Relaxed structures: Ibam SiS2(010) on Pnma Sb2Se3(100)

3 cells of SiS2(010) on 2 of Sb2Se3(100), with [101] along [010]; the film is strained by +1.8% and −1.3% in the plane and +0.1% along its normal. The learned potential PET-MAD placed the film on the substrate, for up to three pairs of terminations. DFT then relaxed up to 6 Å on each side of the interface, with the rest of the substrate held and the rest of the film rigid, and the same atoms of each slab alone.

The strained slab of Ibam SiS2(010) alone (48 S and 24 Si atoms), relaxed in r2SCAN+rVV10:
72
Lattice="-7.983 0 0 -3.9915 -11.6356 0 0 0 30.24" pbc="T T F"
S -10.846 -9.8 6.751
S -7.256 -9.5 6.752
S -6.854 -5.922 6.751
S -3.265 -5.621 6.751
S -2.862 -2.044 6.751
S -7.256 -1.742 6.752
Si -11.048 -11.589 7.9
Si -9.051 -9.651 7.9
Si -7.057 -7.71 7.9
Si -5.06 -5.772 7.899
Si -3.065 -3.832 7.901
Si -1.068 -1.894 7.9
S -9.245 -11.448 9.036
S -8.857 -7.854 9.039
S -5.254 -7.568 9.037
S -4.865 -3.977 9.039
S -9.245 -3.69 9.037
S -0.874 -0.098 9.038
S -6.871 -9.787 11.622
S -11.231 -9.513 11.622
S -2.88 -5.908 11.622
S -7.239 -5.634 11.622
S -6.871 -2.029 11.622
S -3.248 -1.756 11.622
Si -7.054 -11.59 12.748
Si -5.06 -9.648 12.743
Si -3.063 -7.711 12.748
Si -9.052 -5.769 12.743
Si -7.054 -3.833 12.748
Si -5.06 -1.891 12.743
S -5.241 -11.451 13.867
S -4.875 -7.845 13.869
S -9.232 -7.573 13.867
S -8.867 -3.966 13.869
S -5.241 -3.694 13.867
S -4.875 -0.088 13.869
S -10.863 -9.787 16.376
S -7.239 -9.513 16.376
S -6.871 -5.908 16.376
S -3.248 -5.634 16.376
S -2.88 -2.029 16.376
S -7.239 -1.756 16.376
Si -11.046 -11.59 17.502
Si -9.052 -9.648 17.497
Si -7.054 -7.711 17.502
Si -5.06 -5.769 17.497
Si -3.063 -3.833 17.502
Si -1.069 -1.891 17.497
S -9.232 -11.451 18.62
S -8.867 -7.845 18.622
S -5.241 -7.573 18.62
S -4.875 -3.966 18.622
S -9.232 -3.694 18.62
S -0.884 -0.088 18.622
S -6.861 -9.793 21.203
S -11.24 -9.508 21.203
S -2.869 -5.915 21.203
S -7.249 -5.63 21.203
S -6.861 -2.036 21.203
S -3.257 -1.751 21.203
Si -7.055 -11.591 22.341
Si -5.06 -9.65 22.34
Si -3.063 -7.712 22.341
Si -9.051 -5.771 22.34
Si -7.055 -3.834 22.341
Si -5.06 -1.893 22.34
S -5.259 -11.439 23.488
S -4.857 -7.862 23.489
S -9.25 -7.561 23.488
S -8.849 -3.983 23.489
S -5.259 -3.682 23.488
S -4.857 -0.105 23.489
